Relaxed structures from a DFT study of interstitial Co in B4C (Cm)

They can include metastable forms and reference structures, such as a clean host or a free molecule. Learned potentials proposed many of the starting structures, and made any amorphous part.

A periodic cell (B96C24Co, charge +3), relaxed in r2SCAN:
121
Lattice="-4.8622 0 8.8409 -8.7521 -5.594 -0.0004 8.7521 -5.594 0.0004" pbc="T T T"
B 8.696 -5.561 0.001
B 0.864 -9.742 0.519
B 0.868 -7.038 0.514
B 5.238 -6.955 0.525
B -3.486 -6.932 0.514
B 5.269 -4.256 0.515
B -3.513 -4.231 0.523
B 0.766 -4.169 0.471
B 0.772 -1.419 0.477
B -2 -9.283 1.345
B -1.999 -7.502 1.341
B -6.397 -6.415 1.325
B 2.36 -4.777 1.319
B -2.021 -3.696 1.341
Co 2.053 -2.806 1.336
B -2.02 -1.899 1.341
B -0.582 -10.272 1.442
B -4.856 -7.517 1.446
B 3.81 -7.486 1.439
B -0.579 -6.509 1.44
B 2.373 -6.518 1.358
B -6.379 -4.669 1.356
B -0.621 -4.698 1.439
B -4.945 -3.699 1.439
B -0.621 -0.894 1.443
B 3.899 -3.665 1.451
B 0.935 -9.75 2.284
B 0.937 -7.03 2.281
B 5.317 -6.969 2.282
B -3.415 -6.947 2.297
B -3.434 -4.218 2.28
B 0.85 -4.204 2.324
B 5.337 -4.239 2.298
B 0.855 -1.383 2.325
B -2.527 -8.389 2.812
B -6.948 -5.571 2.813
B 1.805 -5.614 2.811
B -2.552 -2.796 2.794
B -0.013 -5.636 2.924
B -8.765 -5.55 2.927
B -4.352 -2.797 2.914
B -4.288 -8.39 2.957
C 1.074 -8.39 3.101
C -3.297 -5.586 3.106
C 5.451 -5.601 3.109
C 1.182 -2.793 3.091
B -0.237 -2.799 3.455
B -0.257 -8.39 3.618
B -4.636 -5.574 3.601
B 4.112 -5.616 3.602
C -1.6 -8.39 4.099
C -5.987 -5.596 4.078
C 2.761 -5.589 4.078
C -1.546 -2.795 4.058
C -5.047 -8.392 4.412
C -9.455 -5.584 4.406
B -2.425 -5.59 4.422
C -0.701 -5.599 4.406
B -6.802 -2.797 4.419
C -5.079 -2.795 4.389
B -2.425 -0.005 4.423
B -6.773 -8.391 4.451
B 2.811 -6.951 4.942
B -5.939 -4.234 4.939
B -1.539 -4.154 4.932
B -1.536 -1.439 4.932
B -1.563 -9.749 4.955
B -1.559 -7.03 4.953
B -5.925 -6.945 4.952
B 2.83 -4.242 4.952
B -4.425 -3.701 5.742
B -4.425 -1.892 5.743
B -4.415 -9.297 5.77
B -4.415 -7.486 5.768
B -8.791 -6.488 5.765
B -0.049 -6.498 5.773
B -8.801 -4.693 5.771
B -2.996 -4.672 5.84
B -0.04 -4.701 5.764
B -2.995 -0.918 5.844
B -3.001 -10.285 5.851
B -7.375 -7.479 5.855
B 1.372 -7.483 5.854
B -3 -6.495 5.853
B -7.378 -3.704 5.854
B 1.377 -3.711 5.856
B -1.487 -9.762 6.697
B -5.856 -6.969 6.693
B -1.486 -7.016 6.696
B 2.89 -6.961 6.686
B -5.861 -4.226 6.683
B -1.479 -4.17 6.684
B 2.901 -4.22 6.693
B -1.477 -1.422 6.683
B -4.979 -8.391 7.21
B -9.368 -5.59 7.215
B -0.616 -5.594 7.214
B -4.99 -2.798 7.16
B -6.767 -8.39 7.321
B -11.164 -5.597 7.317
B -2.411 -5.59 7.313
B -6.785 -2.799 7.328
C -1.352 -8.389 7.516
C -5.744 -5.593 7.51
C 3.011 -5.595 7.513
C -1.303 -2.795 7.502
B -2.669 -2.791 7.891
B -2.698 -8.39 7.967
B -7.095 -5.573 7.968
B 1.658 -5.614 7.968
C -4.031 -8.393 8.505
C -8.421 -5.586 8.504
C 0.331 -5.6 8.504
C -4.018 -2.791 8.474
B -9.168 -8.392 8.798
C -7.474 -8.39 8.81
B -0.495 -8.391 8.837
C -11.901 -5.581 8.805
B -4.913 -5.627 8.834
C -3.155 -5.605 8.797
C -7.513 -2.795 8.815

A periodic cell (B96C24Co, charge +3, net moment 2 μB), relaxed in r2SCAN with forces of up to 0.21 eV/Å left:
121
Lattice="-4.8622 0 8.8409 -8.7521 -5.594 -0.0004 8.7521 -5.594 0.0004" pbc="T T T"
B 4.371 -8.393 0
B 0.865 -9.731 0.519
B 0.865 -7.042 0.516
B 5.241 -6.954 0.527
B -3.466 -6.942 0.512
B -3.51 -4.235 0.528
B 0.796 -4.208 0.465
B 5.287 -4.249 0.514
B 0.8 -1.387 0.461
B -1.988 -9.289 1.349
B -1.986 -7.503 1.344
B -6.337 -6.389 1.327
B 2.383 -4.779 1.332
B -2.013 -3.699 1.342
Co 2.094 -2.79 1.329
B -2.01 -1.9 1.34
B -0.577 -10.263 1.441
B -4.857 -7.454 1.436
B 3.812 -7.487 1.443
B -0.58 -6.515 1.44
B 2.374 -6.531 1.361
B -0.608 -4.702 1.429
B -6.384 -4.647 1.359
B -4.938 -3.697 1.444
B 3.9 -3.725 1.442
B -0.602 -0.89 1.434
B 0.935 -9.742 2.284
B -7.882 -6.96 2.321
B -3.403 -6.953 2.294
B 0.935 -7.032 2.282
B 5.323 -6.965 2.284
B -3.43 -4.221 2.283
B 0.864 -4.226 2.314
B 5.348 -4.235 2.292
B -2.528 -8.392 2.804
B -6.946 -5.563 2.817
B 1.8 -5.617 2.819
B -2.553 -2.797 2.795
B -4.306 -8.392 2.945
B -0.011 -5.637 2.926
B -8.758 -5.545 2.927
B -4.35 -2.797 2.921
C 1.07 -8.388 3.112
C -3.297 -5.59 3.108
C 5.453 -5.599 3.111
C 1.144 -2.788 3.074
B -0.272 -2.803 3.435
B -0.265 -8.387 3.62
B -4.637 -5.574 3.599
B 4.112 -5.617 3.598
C -1.61 -8.39 4.099
C -5.986 -5.589 4.082
C 2.763 -5.597 4.081
C -1.563 -2.796 4.071
B -6.782 -8.392 4.431
C -5.056 -8.391 4.404
C -9.459 -5.583 4.405
B -2.431 -5.591 4.426
C -0.709 -5.603 4.406
B -6.804 -2.797 4.426
C -5.077 -2.795 4.402
B -2.43 -0.006 4.427
B -5.932 -6.946 4.945
B -5.94 -4.233 4.949
B -1.545 -4.159 4.934
B 2.825 -4.242 4.943
B -1.541 -1.437 4.934
B -1.568 -9.751 4.957
B -1.567 -7.033 4.956
B 2.81 -6.954 4.95
B -4.42 -9.296 5.766
B -7.383 -7.479 5.845
B -4.422 -7.487 5.764
B -8.795 -6.489 5.762
B -0.053 -6.501 5.775
B -8.803 -4.693 5.772
B -0.044 -4.703 5.761
B -4.432 -3.7 5.763
B 1.37 -3.714 5.844
B -4.432 -1.895 5.762
B -3.005 -10.284 5.857
B 1.368 -7.483 5.859
B -3.006 -6.497 5.859
B -3.002 -4.671 5.85
B -7.383 -3.705 5.859
B -3 -0.921 5.854
B -1.487 -9.761 6.7
B -5.863 -6.972 6.685
B -1.489 -7.018 6.699
B 2.881 -6.96 6.697
B -5.869 -4.228 6.694
B -1.482 -4.173 6.688
B 2.896 -4.219 6.685
B -1.48 -1.421 6.687
B -4.986 -8.392 7.205
B -9.368 -5.591 7.218
B -0.618 -5.595 7.218
B -5.016 -2.8 7.194
B -6.776 -8.391 7.313
B -11.161 -5.589 7.322
B -2.412 -5.597 7.319
B -6.796 -2.8 7.333
C -1.351 -8.391 7.522
C -5.746 -5.604 7.507
C 3.01 -5.587 7.512
C -1.301 -2.798 7.511
B -2.692 -2.787 7.786
B -2.701 -8.386 7.966
B -7.093 -5.582 7.972
B 1.66 -5.61 7.973
C -4.037 -8.39 8.495
C -8.42 -5.588 8.505
C 0.331 -5.599 8.504
C -3.996 -2.789 8.485
B -4.908 -11.137 8.836
B -9.182 -8.392 8.815
C -7.478 -8.392 8.811
C -11.896 -5.568 8.802
B -4.908 -5.637 8.828
C -3.156 -5.611 8.795
C -7.513 -2.798 8.82

A periodic cell (B96C24Co, charge +1, net moment 2 μB), relaxed in r2SCAN with forces of up to 0.13 eV/Å left:
121
Lattice="-4.8622 0 8.8409 -8.7521 -5.594 -0.0004 8.7521 -5.594 0.0004" pbc="T T T"
B 0.862 -9.74 0.516
B 0.866 -7.041 0.515
B 5.24 -6.955 0.522
B -3.472 -6.944 0.509
B -3.509 -4.232 0.523
B 0.788 -4.195 0.491
B 5.282 -4.243 0.509
B 0.791 -1.398 0.492
B -1.985 -9.287 1.346
B -1.985 -7.496 1.344
B 2.374 -6.527 1.348
B -6.37 -6.406 1.324
B 2.381 -4.782 1.323
B -6.379 -4.661 1.346
B -2.011 -3.698 1.345
Co 2.081 -2.798 1.322
B -2.012 -1.896 1.343
B -0.579 -10.263 1.435
B -4.864 -7.472 1.419
B 3.804 -7.488 1.43
B -0.577 -6.518 1.436
B -0.611 -4.708 1.438
B -4.948 -3.698 1.432
B 3.889 -3.713 1.421
B -0.61 -0.884 1.441
B 0.935 -9.749 2.275
B -3.412 -6.957 2.283
B 0.938 -7.031 2.275
B 5.311 -6.967 2.274
B -3.439 -4.218 2.274
B 0.881 -4.215 2.31
B 5.341 -4.231 2.282
B 0.883 -1.378 2.31
B -2.533 -8.39 2.796
B -6.944 -5.566 2.798
B 1.808 -5.618 2.799
B -2.565 -2.795 2.791
B -4.306 -8.391 2.925
B -8.75 -5.564 2.916
B 0.001 -5.624 2.915
B -4.358 -2.796 2.906
C 1.072 -8.39 3.104
C -3.298 -5.59 3.103
C 5.453 -5.598 3.105
C 1.077 -2.796 3.138
B -0.264 -8.39 3.599
B -4.641 -5.581 3.584
B 4.111 -5.606 3.586
B -0.281 -2.798 3.568
C -1.604 -8.39 4.091
C -5.986 -5.589 4.076
C 2.765 -5.594 4.077
C -1.614 -2.795 4.08
B -6.799 -8.39 4.445
C -5.064 -8.388 4.394
C -9.457 -5.584 4.399
B -2.43 -5.591 4.424
C -0.705 -5.6 4.399
B -6.806 -2.797 4.421
C -5.078 -2.796 4.392
B -2.431 -0.002 4.425
B -1.562 -9.75 4.95
B -1.558 -7.031 4.948
B 2.815 -6.955 4.945
B -5.931 -6.949 4.942
B -5.934 -4.231 4.943
B -1.556 -4.156 4.947
B 2.823 -4.236 4.941
B -1.556 -1.437 4.946
B -4.419 -9.294 5.756
B -4.418 -7.489 5.755
B -8.8 -6.491 5.764
B -0.05 -6.497 5.766
B -8.803 -4.692 5.764
B -0.047 -4.698 5.763
B -4.423 -3.698 5.758
B -4.423 -1.897 5.756
B -3.001 -10.28 5.851
B -7.375 -7.479 5.857
B 1.373 -7.482 5.853
B -3 -6.5 5.851
B -3 -4.68 5.852
B -7.379 -3.703 5.854
B 1.377 -3.705 5.858
B -3.001 -0.911 5.855
B -1.487 -9.764 6.694
B -5.856 -6.968 6.685
B -1.486 -7.016 6.692
B 2.891 -6.965 6.689
B -5.861 -4.221 6.688
B -1.481 -4.167 6.691
B 2.897 -4.218 6.684
B -1.48 -1.427 6.69
B -4.975 -8.39 7.198
B -9.366 -5.592 7.209
B -0.614 -5.595 7.21
B -4.987 -2.796 7.188
B -6.758 -8.391 7.32
B -11.164 -5.593 7.317
B -2.412 -5.594 7.317
B -6.782 -2.797 7.324
C -1.355 -8.39 7.516
C -5.739 -5.599 7.508
C 3.014 -5.587 7.508
C -1.312 -2.796 7.498
B -2.7 -8.39 7.977
B -7.085 -5.582 7.97
B 1.667 -5.604 7.97
B -2.619 -2.795 8.105
C -4.037 -8.39 8.494
C -8.414 -5.585 8.497
C 0.339 -5.6 8.498
C -4.04 -2.795 8.48
B -4.902 -11.159 8.838
B -9.154 -8.391 8.789
C -7.458 -8.389 8.81
B -0.491 -8.392 8.835
C -11.906 -5.569 8.802
B -4.9 -5.623 8.836
C -3.153 -5.617 8.801
C -7.511 -2.796 8.814

A periodic cell (B96C24Co, charge -1), relaxed in r2SCAN with forces of up to 0.22 eV/Å left:
121
Lattice="-4.8622 0 8.8409 -8.7521 -5.594 -0.0004 8.7521 -5.594 0.0004" pbc="T T T"
B 0.86 -9.748 0.516
B -3.482 -6.952 0.513
B 0.863 -7.033 0.518
B 5.242 -6.954 0.52
B -3.509 -4.234 0.517
B 5.272 -4.236 0.513
B 0.826 -4.13 0.501
B 0.826 -1.461 0.502
B -1.979 -9.291 1.344
B -1.978 -7.492 1.342
B 2.37 -6.515 1.344
B -6.327 -6.42 1.335
B 2.425 -4.77 1.334
B -6.381 -4.677 1.341
B -2.007 -3.699 1.339
B -2.006 -1.897 1.338
B -0.577 -10.275 1.423
B 3.8 -7.487 1.427
B -4.875 -7.405 1.431
B -0.577 -6.502 1.426
B -0.594 -4.695 1.432
B 3.877 -3.779 1.434
B -4.952 -3.698 1.428
B -0.595 -0.895 1.435
Co 2.142 -2.798 1.462
B 0.929 -9.752 2.263
B -3.4 -6.965 2.284
B 0.929 -7.027 2.264
B 5.314 -6.966 2.269
B -3.438 -4.22 2.266
B 0.895 -4.198 2.298
B 5.351 -4.222 2.284
B 0.894 -1.392 2.297
B -2.522 -8.39 2.792
B -6.967 -5.57 2.792
B 1.787 -5.616 2.793
B -2.568 -2.797 2.788
B -4.32 -8.389 2.902
B -8.749 -5.572 2.909
B 0.004 -5.614 2.911
B -4.359 -2.797 2.895
C 1.072 -8.39 3.088
C -3.29 -5.588 3.103
C 5.465 -5.598 3.104
C 1.077 -2.794 3.16
B -4.653 -5.61 3.52
B 4.101 -5.572 3.517
B -0.265 -8.393 3.57
B -0.279 -2.797 3.55
C -1.593 -8.392 4.095
C -5.985 -5.594 4.06
C 2.769 -5.591 4.059
C -1.615 -2.796 4.075
C -5.059 -8.389 4.397
B 1.939 -8.39 4.405
C -9.457 -5.589 4.4
B -2.432 -5.586 4.429
C -0.708 -5.597 4.399
C -5.083 -2.795 4.379
B -2.431 -0.011 4.428
B -6.797 -8.392 4.454
B -1.561 -9.754 4.949
B -1.56 -7.028 4.948
B 2.814 -6.951 4.926
B -5.926 -6.95 4.94
B -5.937 -4.234 4.925
B 2.828 -4.238 4.94
B -1.561 -4.148 4.954
B -1.558 -1.446 4.953
B -4.432 -3.697 5.749
B -4.431 -1.9 5.748
B -2.999 -10.284 5.848
B -4.417 -9.294 5.76
B -4.416 -7.491 5.758
B 1.364 -7.478 5.833
B -8.809 -6.505 5.775
B -0.056 -6.488 5.762
B -8.808 -4.702 5.76
B -0.056 -4.685 5.773
B -7.388 -3.705 5.835
B -7.369 -7.48 5.863
B -2.999 -6.496 5.851
B -3.004 -4.677 5.854
B 1.382 -3.704 5.866
B -3.004 -0.914 5.856
B -1.489 -9.769 6.693
B -5.852 -6.964 6.688
B -1.489 -7.011 6.691
B 2.878 -6.967 6.67
B -5.875 -4.218 6.669
B 2.902 -4.221 6.688
B -1.499 -4.148 6.711
B -1.497 -1.444 6.71
B -4.973 -8.389 7.199
B -9.37 -5.6 7.208
B -0.617 -5.586 7.209
B -5.011 -2.796 7.166
B -6.754 -8.39 7.327
B -11.167 -5.597 7.319
B -2.414 -5.59 7.322
B -6.796 -2.797 7.3
C -1.36 -8.39 7.513
C -5.731 -5.59 7.508
C 3.021 -5.595 7.507
C -1.382 -2.795 7.546
B -2.702 -8.387 7.989
B -7.074 -5.583 7.979
B 1.679 -5.605 7.98
C -4.108 -2.795 8.423
B -2.627 -2.794 8.365
C -4.039 -8.389 8.495
C -8.408 -5.587 8.492
C 0.345 -5.6 8.492
B -9.173 -8.393 8.805
C -7.459 -8.39 8.811
B -0.492 -8.391 8.834
C -11.903 -5.575 8.8
B -4.868 -5.592 8.835
C -3.149 -5.611 8.801
B 3.884 -5.595 8.835
C -7.514 -2.796 8.804

A periodic cell (B96C24Co, net moment 1 μB), relaxed in r2SCAN with forces of up to 0.14 eV/Å left:
121
Lattice="-4.8622 0 8.8409 -8.7521 -5.594 -0.0004 8.7521 -5.594 0.0004" pbc="T T T"
B 0.866 -9.75 0.513
B 0.868 -7.031 0.512
B 5.241 -6.955 0.519
B -3.471 -6.946 0.512
B -3.51 -4.232 0.517
B 5.282 -4.244 0.514
B 0.803 -4.14 0.491
B 0.805 -1.451 0.493
B -1.975 -9.29 1.344
B -1.974 -7.494 1.341
B 2.375 -6.508 1.34
B -6.371 -6.435 1.324
B 2.383 -4.755 1.32
B -6.378 -4.681 1.339
B -2.011 -3.698 1.341
B -2.01 -1.898 1.34
B -0.571 -10.272 1.426
B -4.847 -7.477 1.431
B 3.801 -7.484 1.424
B -0.571 -6.506 1.428
B -0.602 -4.699 1.434
B -4.952 -3.7 1.426
B 3.906 -3.708 1.434
Co 2.131 -2.799 1.43
B -0.603 -0.891 1.437
B 0.936 -9.756 2.267
B -3.396 -6.959 2.286
B 0.938 -7.024 2.265
B 5.311 -6.968 2.27
B -3.441 -4.218 2.267
B 0.882 -4.2 2.302
B 5.355 -4.226 2.286
B 0.882 -1.391 2.302
B -2.512 -8.389 2.797
B -6.951 -5.574 2.789
B 1.803 -5.611 2.788
B -2.57 -2.796 2.787
B -4.289 -8.39 2.924
B -8.751 -5.572 2.911
B 0.002 -5.615 2.91
B -4.363 -2.797 2.896
C 1.076 -8.39 3.084
C -3.295 -5.586 3.103
C 5.458 -5.599 3.104
C 1.069 -2.795 3.158
B -0.255 -8.391 3.586
B -4.642 -5.587 3.569
B 4.11 -5.598 3.57
B -0.286 -2.797 3.572
C -1.588 -8.391 4.097
C -5.986 -5.595 4.066
C 2.765 -5.59 4.066
C -1.623 -2.796 4.076
C -5.057 -8.389 4.398
B 1.938 -8.391 4.406
C -9.456 -5.59 4.401
B -2.43 -5.586 4.427
C -0.706 -5.595 4.399
C -5.086 -2.795 4.38
B -2.429 -0.009 4.427
B -6.797 -8.392 4.451
B -1.56 -9.754 4.95
B -5.927 -6.95 4.941
B -1.558 -7.027 4.948
B 2.809 -6.953 4.93
B -5.942 -4.232 4.928
B 2.827 -4.236 4.942
B -1.562 -4.149 4.953
B -1.56 -1.445 4.952
B -4.433 -3.697 5.749
B -4.433 -1.899 5.747
B -2.999 -10.284 5.848
B -4.415 -9.294 5.76
B -4.415 -7.49 5.758
B 1.36 -7.479 5.835
B -8.807 -6.505 5.773
B -0.055 -6.487 5.762
B -8.807 -4.703 5.761
B -0.054 -4.685 5.771
B -7.392 -3.705 5.836
B -7.37 -7.481 5.862
B -2.999 -6.495 5.851
B -3.005 -4.676 5.853
B 1.382 -3.703 5.866
B -3.006 -0.914 5.855
B -1.489 -9.769 6.692
B -5.851 -6.965 6.688
B -1.488 -7.01 6.691
B 2.875 -6.967 6.672
B -5.877 -4.218 6.67
B 2.902 -4.22 6.688
B -1.496 -4.149 6.707
B -1.496 -1.442 6.706
B -4.971 -8.389 7.201
B -9.371 -5.6 7.208
B -0.617 -5.585 7.208
B -5.016 -2.795 7.166
B -6.75 -8.39 7.324
B -11.167 -5.599 7.316
B -2.412 -5.588 7.317
B -6.799 -2.797 7.302
C -1.355 -8.39 7.509
C -5.735 -5.59 7.506
C 3.018 -5.595 7.506
C -1.37 -2.795 7.542
B -2.698 -8.389 7.978
B -7.081 -5.579 7.97
B 1.673 -5.608 7.971
B -2.629 -2.796 8.326
C -4.107 -2.795 8.423
C -4.032 -8.39 8.496
C -8.411 -5.587 8.494
C 0.343 -5.6 8.494
B -9.149 -8.393 8.788
C -7.453 -8.391 8.809
B -0.493 -8.391 8.832
C -11.899 -5.576 8.8
B -4.883 -5.598 8.834
C -3.146 -5.61 8.8
B 3.868 -5.591 8.835
C -7.515 -2.796 8.806

A periodic cell (B96C24Co, charge +2, net moment 3 μB), relaxed in r2SCAN with forces of up to 0.12 eV/Å left:
121
Lattice="-4.8622 0 8.8409 -8.7521 -5.594 -0.0004 8.7521 -5.594 0.0004" pbc="T T T"
B 0.866 -9.735 0.517
B 0.869 -7.045 0.516
B 5.244 -6.955 0.526
B -3.463 -6.937 0.51
B -3.506 -4.232 0.526
B 0.816 -4.206 0.485
B 5.291 -4.249 0.509
B 0.819 -1.386 0.486
B -1.983 -9.286 1.344
B -1.982 -7.497 1.342
B -6.365 -6.384 1.33
B 2.387 -4.804 1.328
B -2.006 -3.698 1.347
B -2.006 -1.897 1.345
B -0.573 -10.262 1.433
B 3.81 -7.489 1.435
B -4.847 -7.445 1.431
B -0.573 -6.518 1.433
B 2.376 -6.539 1.358
B -0.601 -4.705 1.428
B -6.376 -4.649 1.355
B -4.942 -3.695 1.437
B 3.907 -3.739 1.433
Co 2.132 -2.798 1.383
B -0.6 -0.887 1.431
B 0.934 -9.745 2.28
B -7.868 -6.958 2.303
B -3.399 -6.951 2.286
B 0.935 -7.034 2.278
B 5.317 -6.967 2.278
B -3.433 -4.219 2.278
B 0.881 -4.226 2.303
B 5.354 -4.236 2.285
B -2.532 -8.39 2.797
B -6.944 -5.559 2.808
B 1.808 -5.625 2.808
B -2.56 -2.795 2.794
B -4.313 -8.391 2.931
B -8.754 -5.558 2.917
B -0.004 -5.628 2.915
B -4.354 -2.796 2.911
C 1.068 -8.39 3.11
C -3.297 -5.589 3.106
C 5.453 -5.598 3.107
C 1.082 -2.795 3.11
B -0.289 -2.796 3.533
B -0.268 -8.389 3.608
B -4.639 -5.573 3.592
B 4.112 -5.614 3.594
C -1.611 -8.389 4.093
C -5.986 -5.588 4.08
C 2.764 -5.597 4.08
C -1.606 -2.795 4.085
B -6.801 -8.39 4.439
C -5.069 -8.389 4.396
C -9.46 -5.584 4.401
B -2.431 -5.594 4.425
C -0.705 -5.6 4.402
B -6.806 -2.798 4.423
C -5.077 -2.796 4.397
B -2.432 -0.001 4.426
B 2.813 -6.956 4.948
B -5.935 -6.947 4.943
B -5.937 -4.231 4.947
B -1.556 -4.16 4.942
B 2.82 -4.238 4.941
B -1.554 -1.434 4.943
B -1.566 -9.749 4.953
B -1.562 -7.032 4.952
B -4.425 -9.294 5.761
B -4.425 -7.489 5.759
B -8.8 -6.489 5.762
B -0.052 -6.499 5.771
B -8.805 -4.691 5.767
B -0.047 -4.7 5.762
B -4.43 -3.699 5.763
B -4.431 -1.896 5.761
B -3.006 -10.278 5.854
B -7.382 -7.479 5.851
B 1.37 -7.482 5.855
B -3.005 -6.502 5.855
B -3.005 -4.681 5.852
B -7.382 -3.704 5.856
B 1.371 -3.707 5.852
B -3.005 -0.911 5.855
B -1.488 -9.761 6.697
B -5.863 -6.969 6.686
B -1.487 -7.02 6.696
B 2.884 -6.962 6.693
B -5.867 -4.223 6.693
B -1.484 -4.176 6.689
B 2.891 -4.218 6.684
B -1.483 -1.417 6.688
B -4.986 -8.391 7.202
B -9.367 -5.589 7.214
B -0.616 -5.596 7.215
B -5.01 -2.796 7.199
B -6.773 -8.391 7.315
B -11.163 -5.586 7.32
B -2.411 -5.602 7.319
B -6.793 -2.797 7.329
C -1.354 -8.391 7.521
C -5.738 -5.601 7.508
C 3.015 -5.586 7.51
C -1.319 -2.797 7.508
B -2.697 -2.796 7.854
B -2.701 -8.39 7.975
B -7.085 -5.578 7.968
B 1.667 -5.609 7.968
C -4.039 -8.39 8.492
C -8.414 -5.584 8.499
C 0.338 -5.601 8.499
C -4.018 -2.795 8.481
B -4.898 -11.153 8.834
B -9.187 -8.391 8.814
C -7.478 -8.389 8.809
C -11.897 -5.566 8.803
B -4.896 -5.629 8.831
C -3.146 -5.619 8.802
B -9.24 -2.798 8.839
C -7.51 -2.796 8.819

A periodic cell (B96C24Co, net moment 1 μB), relaxed in r2SCAN with forces of up to 0.26 eV/Å left:
121
Lattice="-4.8622 0 8.8409 -8.7521 -5.594 -0.0004 8.7521 -5.594 0.0004" pbc="T T T"
B -4.347 -8.372 0.002
B -8.72 -5.577 -0.001
B 0.037 -5.577 0.021
B -4.347 -2.783 0.003
B 0.905 -9.734 0.521
B 0.907 -7.017 0.517
B -3.47 -6.936 0.523
B 5.274 -6.934 0.528
B -3.47 -4.217 0.523
B 5.277 -4.218 0.525
B 0.905 -4.134 0.519
B 0.905 -1.417 0.522
B -1.967 -9.278 1.343
B -1.964 -7.479 1.34
B -6.338 -6.478 1.342
B 2.416 -6.48 1.337
B -6.337 -4.678 1.34
B 2.417 -4.676 1.334
B -1.966 -3.676 1.342
B -1.967 -1.877 1.342
B -0.541 -10.261 1.427
B -4.914 -7.46 1.43
B 3.836 -7.466 1.429
B -0.538 -6.484 1.434
B -0.539 -4.664 1.434
B -4.915 -3.689 1.432
B 3.836 -3.684 1.429
B -0.542 -0.888 1.43
B -3.404 -9.795 2.27
B 0.974 -9.745 2.267
B -7.779 -6.998 2.267
B 0.98 -6.997 2.261
B 5.348 -6.95 2.273
B -3.397 -6.941 2.269
B -3.397 -4.211 2.269
B 0.979 -4.154 2.264
B -2.53 -8.372 2.785
B -6.905 -5.575 2.776
B 1.858 -5.575 2.775
B -2.531 -2.779 2.786
B -4.328 -8.374 2.896
B -8.699 -5.575 2.9
B 0.073 -5.576 2.901
B -4.329 -2.779 2.898
C 1.099 -8.365 3.086
C -3.239 -5.576 3.072
C 5.481 -5.575 3.097
C 1.098 -2.784 3.088
B -0.246 -8.381 3.552
B 4.136 -5.575 3.559
B -0.247 -2.771 3.554
B -4.509 -5.577 3.786
C -1.576 -8.38 4.073
C -5.958 -5.576 4.053
C 2.798 -5.576 4.069
C -1.577 -2.774 4.075
C -5.073 -8.4 4.378
B 1.948 -8.343 4.413
B -11.155 -5.577 4.416
C -9.424 -5.575 4.393
B -2.351 -5.58 4.38
C -0.632 -5.576 4.39
C -5.075 -2.752 4.377
B 1.95 -2.81 4.414
B -1.533 -9.733 4.943
B -5.967 -6.969 4.914
B -1.508 -7.015 4.928
B 2.836 -6.923 4.939
B -5.966 -4.179 4.913
B 2.838 -4.23 4.939
B -1.512 -4.141 4.928
B -1.532 -1.42 4.942
Co -4.719 -5.58 5.736
B -4.407 -9.31 5.774
B -4.358 -7.571 5.752
B -2.924 -6.551 5.841
B -8.781 -6.48 5.764
B -0.015 -6.474 5.765
B -8.781 -4.676 5.762
B -0.017 -4.681 5.763
B -2.928 -4.608 5.834
B -4.363 -3.586 5.755
B -4.405 -1.847 5.77
B -2.971 -10.268 5.852
B -7.375 -7.489 5.854
B 1.394 -7.447 5.853
B -7.375 -3.66 5.856
B 1.392 -3.702 5.854
B -2.972 -0.88 5.854
B -1.461 -9.745 6.693
B -10.213 -7.001 6.691
B -5.883 -6.991 6.722
B -1.444 -7.003 6.697
B 2.904 -6.931 6.692
B -5.881 -4.158 6.718
B -1.446 -4.154 6.698
B 2.903 -4.219 6.692
B -4.986 -8.399 7.221
B -9.337 -5.576 7.211
B -0.564 -5.576 7.209
B -4.985 -2.75 7.221
B -6.773 -8.405 7.333
B -11.129 -5.577 7.326
B -2.352 -5.579 7.329
B -6.773 -2.746 7.334
C -1.321 -8.374 7.522
C -5.685 -5.574 7.546
C 3.046 -5.575 7.527
C -1.324 -2.78 7.52
B -2.674 -8.37 7.973
B -7.045 -5.576 7.968
B 1.707 -5.577 8.009
B -2.673 -2.778 7.981
C -4.012 -8.377 8.491
C -8.378 -5.576 8.494
C 0.367 -5.577 8.507
C -4.012 -2.773 8.492
C -7.483 -8.384 8.817
C -11.853 -5.576 8.814
C -3.093 -5.575 8.812
C -7.483 -2.766 8.817
